Relaxed structures from a DFT study of these cases:
- an O vacancy with added S near the interface of amorphous Al2O3 on amorphous InGaZnO4
- an O vacancy near the interface of amorphous Al2O3 on amorphous InGaZnO4

They can include metastable forms and reference structures, such as a clean host or a free molecule. Learned potentials proposed many of the starting structures, and made any amorphous part.

A periodic cell (Al52Ga20In20O157SZn20, charge +2), relaxed in r2SCAN:
270
Lattice="11 0 0 0 11 0 0 0 25.6374" pbc="T T T"
O 0.343 9.919 0.231
O 5.657 6.988 0.301
Ga 8.386 3.773 0.374
O 7.578 9.527 0.353
In 2.578 3.905 0.527
Zn 7.018 0.335 0.717
Zn 3.605 0.532 0.69
O 9.04 5.338 1.149
In 3.593 7.465 1.052
O 1.457 7.73 1.117
In 9.476 9.106 1.081
O 5.759 3.154 1.198
Ga 5.661 5.168 1.189
In 0.016 6.152 1.221
O 3.824 5.352 1.362
O 3.408 9.766 1.531
O 9.115 2.631 1.621
O 3.089 2.17 1.651
Zn 0.017 2.873 1.677
O 0.444 0.959 1.752
Zn 1.531 9.659 1.844
O 0.967 4.444 2.191
O 5.825 0.258 2.322
O 9.693 7.555 2.547
O 8.851 10.609 2.479
Ga 5.795 2.073 2.616
O 6.414 5.541 2.879
Zn 8.503 5.83 3.012
O 4.394 7.671 3.016
Ga 10.425 0.289 3.119
In 4.33 9.854 3.442
Ga 2.857 2.004 3.451
Zn 8.875 2.852 3.533
O 0.46 9.716 3.493
O 1.092 6.7 3.655
O 7.196 2.041 3.804
O 4.605 2.659 3.921
Zn 5.017 4.675 4.043
Ga 1.371 4.857 3.982
Ga 10.793 7.978 3.983
O 2.935 0.311 4.087
In 7.426 10.897 4.141
Zn 2.934 7.095 4.201
O 9.392 4.519 4.274
In 6.072 7.31 4.326
O 1.657 2.989 4.38
O 6.071 9.368 4.441
O 10.14 1.459 4.501
O 3.228 5.18 4.575
O 7.975 6.854 4.983
Zn 1.674 10.166 5.039
O 3.02 8.794 5.075
Ga 5.693 2.386 5.543
O 6.203 4.179 5.545
O 8.81 10.044 5.485
Zn 0.122 2.957 5.663
O 10.691 8.106 5.778
O 6.573 0.855 5.924
O 0.861 4.904 5.887
In 8.313 4.949 5.982
O 5.079 6.797 6.123
In 2.783 4.039 6.405
In 9.797 0.538 6.498
O 4.114 2.309 6.602
In 8.698 8.221 6.6
O 0.861 10.734 6.712
Zn 0.302 6.513 6.75
In 3.877 8.264 6.922
O 9.702 2.629 7.015
Zn 2.698 0.919 7.132
O 1.471 2.522 7.186
O 4.119 10.374 7.298
Zn 5.662 5.371 7.377
O 9.42 6.279 7.394
O 1.758 7.666 7.592
In 6.34 10.786 7.649
O 7.424 4.423 7.8
O 7.034 8.78 7.769
Ga 0.814 9.272 7.871
O 4.003 4.502 8.04
O 8.423 0.393 8.124
In 8.064 2.53 8.486
O 6.059 1.852 8.611
Ga 4.396 2.694 8.553
O 10.108 9.018 8.582
In 0.228 3.028 8.812
Zn 8.531 5.496 9.027
O 4.183 8.299 9.037
O 3.311 1.149 9.136
Ga 3.855 10.196 9.202
O 5.928 6.092 9.266
O 1.935 9.74 9.337
O 10.936 1.08 9.515
O 9.406 3.777 9.633
Zn 2.243 7.594 9.562
In 6.295 8.127 9.629
O 5.682 10.361 9.79
O 1.707 3.869 9.982
In 9.336 10.902 9.967
Zn 1.623 0.48 10.134
Ga 9.98 7.875 10.096
O 8.308 7.053 10.207
Ga 4.671 5.264 10.302
O 4.548 3.394 10.372
O 0.483 6.905 10.359
Zn 6.086 1.238 10.511
O 8.035 1.47 10.569
O 3.182 6.388 10.746
Ga 2.888 2.964 11.162
O 9.748 9.341 11.268
In 1.246 5.317 11.558
O 2.157 1.381 11.712
In 9.134 2.837 11.676
O 3.363 9.358 11.801
Zn 7.489 6.246 11.911
Ga 4.201 7.497 11.945
O 5.876 8.465 11.928
O 5.414 5.918 11.991
O 10.907 3.706 12.143
O 5.215 1.206 12.198
Zn 4.997 10.312 12.333
O 8.132 4.54 12.411
O 2.834 4.195 12.503
O 10.103 1.101 12.752
Ga 0.923 1.291 13.051
Ga 9.775 8.878 13.051
O 8.287 7.687 13.194
Ga 2.256 9.126 13.285
Zn 4.338 4.88 13.387
O 0.528 8.24 13.394
O 3.233 7.362 13.484
Ga 5.934 2.044 13.62
O 0.673 5.546 13.671
Ga 6.684 8.412 13.706
O 7.792 2.202 13.79
Al 10.955 3.988 13.882
O 1.451 10.741 13.898
O 5.862 3.84 13.958
O 6.252 10.163 14.008
Al 7.733 4.066 14.059
O 0.92 2.593 14.334
O 9.449 9.873 14.544
Al 0.66 6.953 14.623
In 9.294 1.007 14.744
O 9.453 3.93 14.867
O 7.434 5.535 15.12
O 3.064 9.237 15.086
O 5.75 7.586 15.213
O 5.292 1.441 15.294
O 4.091 5.711 15.306
Al 3.604 7.518 15.29
O 10.209 7.175 15.586
Al 1.88 10.427 15.629
Al 6.165 10.931 15.589
O 3.013 3.4 15.795
Al 5.773 5.715 15.819
O 1.955 6.785 15.766
Al 9.805 8.918 15.993
Al 1.346 2.525 16.079
Al 2.462 5.061 16.082
Al 8.675 6.416 16.052
O 7.811 0.266 16.168
O 2.187 0.995 16.268
Al 4.549 2.741 16.312
O 10.479 1.861 16.415
O 0.672 4.259 16.422
O 8.193 8.159 16.379
O 0.407 9.641 16.384
Al 9.798 3.546 16.677
O 5.673 4.091 16.672
O 5.491 9.759 16.703
Al 6.487 8.243 16.855
O 8.014 2.775 17.203
O 8.848 5.1 17.298
O 3.976 7.693 17.265
Al 7.181 4.284 17.523
O 6.58 6.36 17.479
Al 7.893 1.101 17.718
O 2.679 10.169 17.674
O 4.282 1.901 17.831
Al 4.167 9.355 17.778
O 2.613 5.223 17.856
Al 2.604 1.042 18.096
O 1.51 2.513 18.088
Al 0.949 9.557 18.089
Al 2.772 6.891 18.311
Al 1.151 4.304 18.438
O 10.264 3.456 18.532
O 6.459 0.457 18.554
O 1.396 7.939 18.591
O 6.777 8.652 18.628
O 10.156 9.022 18.621
O 9.298 0.788 18.738
Al 10.872 1.765 18.706
O 0.12 5.75 18.833
O 0.806 0.157 18.871
Al 7.187 7.036 19.107
Al 9.568 4.987 19.232
Al 5.103 1.415 19.325
Al 10.714 7.414 19.29
O 8.844 6.672 19.389
O 4.537 9.41 19.578
Al 9.49 10.294 19.667
O 3.345 0.905 19.819
S 6.828 4.092 19.833
Al 6.385 10.038 19.781
O 3.522 6.754 19.927
O 6.334 2.549 20.192
O 1.833 4.248 20.267
O 6.051 6.663 20.403
O 0.418 1.894 20.49
O 7.991 10.213 20.517
Al 4.778 7.929 20.69
Al 0.939 0.183 20.752
O 5.551 0.431 20.841
O 2.075 9.781 20.857
Al 3.747 10.542 20.932
O 9.776 4.717 20.984
Al 2.884 5.478 20.967
O 0.084 7.469 21.012
O 10.421 10.354 21.122
Al 1.286 3.03 21.442
O 6.134 8.936 21.45
Al 5.87 5.443 21.643
O 4.283 4.588 21.682
Al 0.076 5.79 21.849
Al 1.657 8.192 21.781
Al 6.678 1.612 21.851
O 3.602 8.267 22.006
O 1.844 6.305 22.116
Al 7.596 9.643 22.14
O 8.281 2.401 22.306
O 2.677 2.433 22.465
Al 8.876 4.267 22.466
O 0.994 0.441 22.566
O 7.263 5.026 22.65
O 0.494 4.016 22.651
O 3.88 10.948 22.742
Al 4.105 3.329 22.928
Al 10.604 10.25 22.915
O 6.978 0.12 22.994
O 5.632 2.458 23.039
O 9.053 9.101 23.015
O 9.83 5.971 23.13
O 5.276 6.461 23.172
Al 2.468 0.844 23.311
O 0.766 8.84 23.286
Al 4.229 7.871 23.581
Al 5.349 10.815 23.734
Al 9.358 7.505 23.802
Al 8.772 1.79 23.92
Al 6.669 5.887 24.11
O 10.015 0.551 24.225
O 5.405 9.102 24.236
O 9.371 3.576 24.254
Al 0.163 3.962 24.354
O 7.695 7.273 24.364
O 4.096 3.508 24.676
O 2.896 7.919 24.702
O 2.195 0.546 24.976
Al 5.734 2.638 25.027
Al 1.104 8.375 25.016
O 5.216 0.825 25.186
O 7.522 1.974 25.187
O 1.05 5.174 25.238
O 6.741 4.573 25.265
O 10.331 7.68 25.266
Al 6.6 8.315 25.285
O 0.638 2.59 25.357
Al 0.492 0.751 25.529

A periodic cell (Al52Ga20In20O157SZn20, charge +3, net moment 1 μB), relaxed in r2SCAN:
270
Lattice="11 0 0 0 11 0 0 0 25.6374" pbc="T T T"
O 0.309 9.918 0.245
O 7.566 9.508 0.275
Ga 8.298 3.819 0.384
In 2.562 3.95 0.562
O 5.654 7.124 0.564
Zn 6.996 0.306 0.714
Zn 3.587 0.558 0.714
O 8.951 5.386 1.148
In 3.565 7.508 1.086
O 1.405 7.731 1.15
In 9.427 9.113 1.076
O 5.874 3.249 1.206
Ga 5.673 5.284 1.151
In 10.956 6.16 1.235
O 3.824 5.382 1.377
O 9.098 2.685 1.615
O 3.367 9.808 1.582
O 3.115 2.207 1.676
Zn -0.001 2.893 1.668
O 0.438 0.978 1.754
Zn 1.489 9.652 1.859
O 0.935 4.471 2.211
O 5.829 0.318 2.346
O 8.804 10.649 2.449
Ga 5.794 2.142 2.609
O 9.653 7.582 2.564
O 6.383 5.57 2.91
Zn 8.45 5.866 3.016
Ga 10.385 0.314 3.098
O 4.313 7.699 3.086
Ga 2.848 2.038 3.472
Zn 8.863 2.891 3.523
O 0.417 9.746 3.509
In 4.285 9.882 3.486
O 1.037 6.72 3.714
O 7.164 2.123 3.849
O 4.596 2.715 3.925
Zn 4.965 4.723 4.019
Ga 1.332 4.88 4.011
Ga 10.744 8.011 4.003
In 7.38 10.94 4.125
O 2.933 0.367 4.163
O 9.38 4.564 4.265
Zn 2.866 7.135 4.255
In 6.035 7.338 4.321
O 1.636 3.017 4.391
O 10.114 1.487 4.485
O 6.04 9.398 4.455
O 3.193 5.214 4.622
O 7.941 6.892 5.005
Zn 1.627 10.213 5.043
O 2.967 8.839 5.125
Ga 5.7 2.432 5.528
O 8.774 10.066 5.453
O 6.16 4.252 5.582
Zn 0.13 2.956 5.679
O 10.662 8.149 5.807
O 6.553 0.888 5.932
O 0.84 4.918 5.934
In 8.327 4.991 5.976
O 5.068 6.835 6.154
In 2.778 4.087 6.447
In 9.762 0.558 6.462
O 4.126 2.369 6.625
In 8.659 8.257 6.592
O 0.825 10.776 6.724
Zn 0.285 6.547 6.756
In 3.859 8.297 6.943
O 9.707 2.645 7.02
Zn 2.711 0.943 7.121
O 1.488 2.542 7.202
Zn 5.681 5.382 7.339
O 4.117 10.404 7.324
O 9.399 6.313 7.403
O 1.742 7.694 7.604
In 6.326 10.818 7.656
O 7.428 4.441 7.794
O 7.022 8.817 7.79
Ga 0.79 9.299 7.858
O 8.418 0.412 8.108
O 4.026 4.543 8.104
In 8.073 2.537 8.494
O 6.069 1.865 8.636
Ga 4.404 2.691 8.565
O 10.091 9.058 8.595
In 0.229 3.045 8.815
Zn 8.538 5.511 9.025
O 3.301 1.169 9.147
O 4.167 8.321 9.069
O 5.919 6.118 9.227
Ga 3.846 10.227 9.228
O 1.918 9.765 9.336
O 10.917 1.131 9.584
O 9.405 3.801 9.628
Zn 2.225 7.655 9.575
In 6.294 8.159 9.643
O 5.671 10.381 9.818
In 9.336 10.894 9.938
O 1.739 3.886 9.968
Zn 1.606 0.496 10.143
Ga 9.962 7.898 10.093
Ga 4.605 5.257 10.177
O 8.295 7.063 10.206
O 0.47 6.93 10.324
O 4.549 3.39 10.383
Zn 6.102 1.256 10.544
O 8.052 1.468 10.57
O 3.155 6.391 10.727
Ga 2.891 2.953 11.152
O 9.74 9.351 11.276
In 1.236 5.35 11.504
O 2.179 1.379 11.723
In 9.169 2.813 11.681
O 3.376 9.349 11.805
O 5.404 5.877 11.914
Zn 7.508 6.242 11.908
Ga 4.207 7.491 11.927
O 5.892 8.432 11.923
O 10.956 3.704 12.077
O 5.222 1.207 12.227
Zn 5.008 10.309 12.339
O 8.158 4.537 12.389
O 2.879 4.226 12.494
O 10.145 1.143 12.811
Ga 0.966 1.272 13.087
Ga 9.799 8.87 13.054
O 8.301 7.678 13.199
Ga 2.291 9.125 13.31
Zn 4.405 4.893 13.369
O 0.566 8.245 13.381
O 3.289 7.346 13.488
O 0.709 5.566 13.602
Ga 5.951 2.035 13.654
Ga 6.7 8.41 13.716
O 7.812 2.192 13.766
Al 0.04 3.987 13.81
O 5.902 3.844 13.942
O 1.504 10.742 13.938
Al 7.792 4.048 14.043
O 6.244 10.157 14.013
O 1.085 2.654 14.285
O 9.492 9.877 14.535
Al 0.698 6.945 14.601
In 9.283 1.007 14.78
O 9.55 3.934 14.774
O 3.093 9.216 15.103
O 7.469 5.474 15.152
O 5.787 7.583 15.214
O 4.146 5.695 15.319
Al 3.648 7.503 15.304
O 5.338 1.445 15.35
O 10.243 7.18 15.555
Al 6.176 10.904 15.612
O 1.993 6.755 15.742
Al 1.924 10.413 15.674
O 3.073 3.396 15.825
Al 5.813 5.714 15.875
Al 8.71 6.428 16.04
Al 9.847 8.926 15.985
Al 1.427 2.506 16.063
Al 2.516 5.055 16.1
O 7.828 0.177 16.19
O 2.265 0.98 16.311
O 10.617 1.846 16.32
Al 4.574 2.719 16.393
O 0.736 4.243 16.431
O 8.24 8.168 16.381
O 0.443 9.634 16.415
Al 9.92 3.534 16.574
O 5.727 4.062 16.722
O 5.509 9.74 16.737
O 8.18 2.683 16.785
Al 6.535 8.243 16.873
O 8.935 5.079 17.225
Al 7.359 4.133 17.314
O 3.998 7.676 17.299
O 6.621 6.398 17.434
Al 7.902 1.138 17.684
O 2.71 10.136 17.723
Al 4.207 9.332 17.836
O 4.24 1.936 17.928
O 2.672 5.217 17.875
O 1.524 2.51 18.131
Al 0.972 9.537 18.133
Al 2.614 1.008 18.165
Al 2.811 6.879 18.358
O 6.434 0.545 18.541
O 10.193 3.401 18.487
Al 1.225 4.298 18.457
O 1.407 7.897 18.595
O 9.322 0.76 18.677
Al 10.886 1.761 18.712
O 6.786 8.624 18.666
O 10.197 9.023 18.657
O 0.158 5.706 18.829
O 0.844 0.174 18.88
Al 7.212 6.97 19.078
Al 9.591 4.973 19.19
O 8.89 6.66 19.323
Al 10.715 7.382 19.272
Al 5.077 1.506 19.426
S 7.496 3.327 19.458
O 4.59 9.392 19.651
Al 9.472 10.288 19.663
Al 6.401 10.086 19.768
O 3.4 0.778 19.915
O 3.543 6.736 19.99
O 5.898 3.345 20.11
O 1.842 4.259 20.301
O 6.061 6.395 20.298
O 0.406 1.909 20.506
O 7.988 10.183 20.527
Al 0.9 0.192 20.761
Al 4.882 7.79 20.77
O 1.92 9.69 20.8
O 5.817 0.702 20.852
O 9.787 4.692 20.956
Al 2.867 5.491 21.038
O 0.033 7.433 21.007
Al 3.592 10.281 20.984
Al 5.889 4.864 21.14
O 10.368 10.409 21.142
Al 1.279 3.038 21.465
O 6.195 8.816 21.46
O 4.237 4.575 21.731
Al 0.036 5.779 21.849
Al 1.557 8.168 21.787
O 3.609 8.396 21.972
Al 6.736 1.538 22.095
O 1.814 6.337 22.155
Al 7.601 9.598 22.152
O 8.309 2.356 22.371
Al 8.871 4.258 22.436
O 7.169 4.902 22.383
O 2.657 2.447 22.504
O 1.026 0.403 22.557
O 0.478 4.036 22.666
O 3.904 10.953 22.701
Al 10.587 10.25 22.925
Al 4.076 3.343 22.997
O 9.052 9.087 23.035
O 6.942 0.022 23.082
O 5.637 2.508 23.095
O 9.736 5.953 23.092
Al 2.486 0.843 23.308
O 5.081 6.498 23.326
O 0.724 8.832 23.292
Al 4.13 7.917 23.601
Al 6.581 5.822 23.811
Al 9.28 7.478 23.811
Al 5.303 10.781 23.801
Al 8.843 1.835 24.008
O 10.049 0.562 24.24
O 9.363 3.613 24.271
O 7.581 7.211 24.256
O 5.316 9.099 24.302
Al 0.156 3.972 24.373
O 4.058 3.484 24.736
O 2.817 7.981 24.736
O 2.202 0.534 24.973
Al 1.046 8.376 25.035
Al 5.738 2.689 25.05
O 6.68 4.622 25.127
O 5.202 0.855 25.212
O 7.523 1.984 25.197
O 1.013 5.195 25.26
O 10.271 7.665 25.266
Al 6.555 8.263 25.263
O 0.639 2.594 25.361
Al 0.504 0.75 25.537

A periodic cell (Al52Ga20In20O157SZn20, charge +4), relaxed in r2SCAN:
270
Lattice="11 0 0 0 11 0 0 0 25.6374" pbc="T T T"
O 7.592 9.496 0.184
Ga 8.312 3.765 0.34
O 0.198 9.904 0.257
In 2.582 4.013 0.561
Zn 3.488 0.552 0.705
O 5.716 7.216 0.694
Zn 7.018 0.241 0.809
In 9.387 9.05 1.042
Ga 5.689 5.319 1.142
O 9.008 5.342 1.09
In 10.972 6.133 1.053
In 3.573 7.555 1.088
O 1.367 7.731 1.1
O 5.923 3.239 1.271
O 3.84 5.441 1.412
Zn 0.039 2.89 1.618
O 3.311 9.819 1.621
O 0.387 0.961 1.725
O 3.05 2.216 1.658
O 9.124 2.724 1.651
Zn 1.432 9.643 1.855
O 0.958 4.508 2.12
O 5.83 0.287 2.432
O 8.733 10.636 2.418
O 9.645 7.541 2.505
Ga 5.8 2.119 2.645
O 6.407 5.576 2.917
Zn 8.47 5.828 2.946
Ga 10.322 0.308 3.064
O 4.303 7.718 3.109
Ga 2.826 2.036 3.459
Zn 8.861 2.878 3.549
O 0.353 9.734 3.49
In 4.264 9.896 3.521
O 1.054 6.723 3.71
O 7.158 2.128 3.897
O 4.575 2.709 3.929
Zn 4.967 4.716 3.99
Ga 1.323 4.883 3.958
Ga 10.72 7.974 3.963
O 2.901 0.383 4.206
O 9.381 4.575 4.242
In 7.356 10.922 4.167
O 1.558 3.022 4.298
Zn 2.873 7.122 4.265
In 6.048 7.34 4.312
O 10.085 1.461 4.479
O 6.002 9.392 4.528
O 3.188 5.193 4.592
O 7.944 6.911 5.021
Zn 1.567 10.19 5.014
O 2.932 8.836 5.118
Ga 5.705 2.432 5.53
O 8.768 10.062 5.47
O 6.152 4.261 5.583
Zn 0.13 2.947 5.654
O 10.647 8.12 5.771
O 0.845 4.912 5.91
O 6.548 0.889 5.963
In 8.329 5.011 5.952
O 5.047 6.812 6.138
In 2.779 4.102 6.44
In 9.765 0.55 6.475
O 4.128 2.379 6.617
In 8.665 8.258 6.605
Zn 0.29 6.54 6.733
O 0.82 10.759 6.72
In 3.861 8.291 6.926
O 9.717 2.643 7.02
Zn 2.731 0.927 7.06
O 1.495 2.531 7.158
Zn 5.677 5.373 7.333
O 4.129 10.382 7.316
O 9.407 6.3 7.404
O 1.745 7.682 7.588
In 6.328 10.806 7.675
O 7.439 4.433 7.774
O 7.027 8.807 7.811
Ga 0.795 9.286 7.857
O 8.415 0.408 8.123
O 4.02 4.535 8.111
In 8.071 2.529 8.504
O 6.062 1.863 8.649
Ga 4.387 2.673 8.563
O 10.087 9.039 8.572
In 0.221 3.032 8.769
Zn 8.533 5.498 9.014
O 3.291 1.144 9.097
O 4.168 8.301 9.059
O 5.918 6.09 9.22
Ga 3.842 10.211 9.221
O 1.92 9.739 9.335
O 10.897 1.122 9.547
O 9.413 3.805 9.638
Zn 2.232 7.625 9.562
In 6.289 8.137 9.648
O 5.657 10.37 9.842
O 1.712 3.842 9.969
In 9.318 10.9 9.964
Zn 1.598 0.507 10.062
Ga 9.958 7.875 10.062
Ga 4.593 5.227 10.169
O 8.291 7.032 10.212
O 0.465 6.899 10.279
O 4.522 3.359 10.387
Zn 6.091 1.271 10.557
O 8.046 1.495 10.579
O 3.154 6.367 10.72
Ga 2.869 2.931 11.181
O 9.689 9.316 11.253
In 1.203 5.309 11.478
O 2.188 1.314 11.673
In 9.202 2.818 11.694
O 3.416 9.296 11.798
O 5.403 5.84 11.915
Zn 7.49 6.222 11.907
Ga 4.22 7.447 11.932
O 5.917 8.396 11.951
O 5.216 1.184 12.245
O 0.003 3.62 12.169
Zn 5.039 10.28 12.328
O 8.148 4.524 12.416
O 2.844 4.201 12.511
O 10.121 1.063 12.76
Ga 0.951 1.164 13.008
Ga 9.795 8.851 13.028
O 8.308 7.628 13.26
O 0.577 8.244 13.302
Ga 2.317 9.088 13.281
Zn 4.375 4.862 13.378
O 0.625 5.583 13.495
O 3.294 7.29 13.496
Ga 5.919 2.025 13.675
Ga 6.705 8.388 13.744
O 7.778 2.154 13.759
O 1.509 10.668 13.912
O 5.897 3.849 14.003
Al 0.184 3.95 13.959
Al 7.801 3.985 14.058
O 6.242 10.12 14.067
O 1.123 2.463 14.244
Al 0.715 6.938 14.506
O 9.476 9.906 14.487
O 9.54 3.79 14.729
In 9.299 1.036 14.751
O 3.105 9.16 15.103
O 7.519 5.345 15.31
Al 3.587 7.442 15.328
O 5.86 7.508 15.277
O 5.356 1.439 15.374
O 4.115 5.668 15.373
O 10.261 7.237 15.433
O 1.943 6.72 15.715
Al 1.931 10.355 15.65
Al 6.19 10.899 15.655
O 3.136 3.389 15.857
O 0.734 4.228 15.889
Al 5.782 5.683 15.895
Al 9.864 8.954 15.905
Al 1.534 2.457 15.996
Al 8.768 6.498 15.954
Al 2.422 5.008 16.116
O 7.839 0.292 16.212
O 2.33 0.909 16.259
O 10.66 1.855 16.436
Al 4.64 2.721 16.441
O 8.288 8.198 16.373
O 0.423 9.629 16.41
Al 10.031 3.601 16.503
O 5.774 4.072 16.837
O 5.543 9.702 16.79
Al 6.605 8.219 16.909
O 8.251 2.863 16.958
Al 7.473 4.416 17.237
O 9.183 5.244 17.187
O 3.912 7.584 17.317
O 6.752 6.325 17.483
Al 7.915 1.254 17.707
O 2.688 10.051 17.717
Al 4.185 9.244 17.827
O 4.298 1.853 17.919
O 2.322 5.191 17.921
O 1.662 2.514 17.973
Al 2.656 0.962 18.101
Al 0.927 9.529 18.131
O 10.58 3.658 18.333
Al 2.69 6.832 18.4
Al 10.941 1.793 18.451
O 1.24 7.819 18.59
O 6.519 0.658 18.654
O 9.338 0.928 18.698
O 6.841 8.576 18.682
O 0.868 0.206 18.776
O 10.194 9.16 18.802
Al 1.368 4.03 18.916
Al 9.738 5.09 19.02
Al 7.247 6.934 19.172
O 8.995 6.727 19.334
Al 5.032 1.518 19.506
Al 10.664 7.57 19.528
O 4.578 9.324 19.603
S 7.668 3.808 19.668
Al 6.402 10.048 19.743
Al 9.486 10.492 19.728
O 0.219 5.646 19.833
O 3.272 0.865 19.899
O 3.491 6.699 19.983
O 0.481 2.111 20.212
O 6.024 6.33 20.303
O 2.17 4.049 20.513
O 9.054 4.249 20.508
O 7.984 10.272 20.537
Al 1.043 0.36 20.625
O 5.592 2.816 20.652
Al 4.869 7.768 20.722
O 5.534 0.319 20.863
O 2.042 9.841 20.878
Al 5.969 4.649 21.044
Al 3.759 10.473 20.992
Al 2.966 5.483 21.163
O 0.07 7.755 21.217
O 10.468 10.648 21.15
O 6.253 8.717 21.41
Al 1.294 2.832 21.61
Al 0.171 5.935 21.701
Al 6.47 1.655 21.914
O 4.392 4.77 21.914
Al 1.69 8.347 21.861
O 3.655 8.34 22.004
Al 7.528 9.657 22.134
O 1.841 6.381 22.176
O 1.173 1.026 22.29
O 8.163 2.339 22.281
O 0.144 3.998 22.416
Al 8.834 4.175 22.405
O 7.131 4.847 22.428
O 9.633 5.956 22.666
O 3.871 0.046 22.796
O 2.655 2.771 22.877
O 9.02 9.079 22.928
Al 10.465 10.235 22.861
O 6.908 0.115 23.03
Al 4.176 3.526 23.157
O 5.575 2.434 23.265
O 0.838 9.146 23.309
Al 2.515 1.028 23.364
Al 9.259 7.424 23.622
O 5.058 6.52 23.725
Al 4.15 7.971 23.654
Al 6.588 5.774 23.831
Al 5.312 10.875 23.849
Al 8.678 1.737 23.881
O 10.012 0.544 24.091
O 9.291 3.585 24.191
Al 0.112 3.865 24.227
O 7.619 7.168 24.224
O 5.357 9.16 24.277
O 2.807 8.078 24.746
O 2.1 0.486 24.947
O 4.18 3.607 24.902
O 10.333 7.604 25.035
Al 1.036 8.462 24.997
O 1.008 5.09 25.094
O 7.539 1.943 25.243
Al 5.742 2.635 25.156
O 6.729 4.645 25.204
Al 6.561 8.233 25.206
O 5.189 0.83 25.343
O 0.512 2.529 25.284
Al 0.41 0.724 25.499
